Relaxed point defects in Ag2HgGeTe3Se (Cm)

Each is one defect in a periodic cell, named by the atoms that it adds and removes. Nearby atoms may have rearranged, and its site needn't be the most stable one. Unless it was free, the lattice is the bulk crystal's, which may come from another functional.

One Te vacancy (Ag12Ge6Hg6Se6Te17), loosely relaxed in r2SCAN+rVV10:
47
Lattice="-4.332 -8.8299 6.1413 4.332 -8.8299 -6.1413 8.8896 -4.4149 6.1613" pbc="T T T"
Se 4.227 -8.977 -4.539
Hg 2.541 -13.044 -3.079
Ge 2.411 -8.321 -2.949
Te 6.491 -11.178 -1.587
Te 2.125 -10.708 -1.645
Ag 4.177 -11.461 -0.055
Ag 4.2 -15.209 -0.018
Ag 8.654 -11.021 0.044
Ag 4.777 -6.459 0.552
Te 4.68 -17.617 1.325
Te 0.327 -13.372 1.258
Te 4.762 -9.023 1.33
Te 0.437 -4.417 1.281
Te 9.345 -13.291 1.365
Se 8.812 -8.877 1.54
Se 0.008 -9.014 1.599
Se 4.376 -13.291 1.719
Se 4.434 -4.228 1.682
Hg 2.294 -17.737 2.802
Ge 6.788 -17.66 2.915
Ge -1.992 -8.795 2.88
Ge 2.358 -13.25 2.968
Hg 7.118 -13.339 2.99
Ge 6.866 -8.844 2.954
Ge 2.451 -4.386 2.98
Hg 2.55 -8.831 3.088
Te 1.982 -15.371 4.45
Te -2.235 -6.704 4.419
Te 6.497 -15.61 4.52
Te 6.781 -10.94 4.522
Te 6.46 -6.769 4.48
Te 2.167 -6.462 4.536
Te 6.593 -19.657 4.594
Te 2.244 -11.208 4.585
Te -2.281 -10.806 4.554
Ag 8.746 -15.397 6.036
Ag 8.779 -20.25 6.137
Ag 4.149 -15.686 6.061
Ag -0.064 -11.143 6.076
Ag 4.503 -10.87 6.118
Ag 8.58 -6.513 6.102
Ag 4.273 -6.826 6.235
Ag 8.71 -11.247 6.409
Te 4.802 -13.304 7.439
Se 4.456 -8.867 7.785
Hg 6.944 -17.153 8.784
Hg 2.672 -13.162 9.257
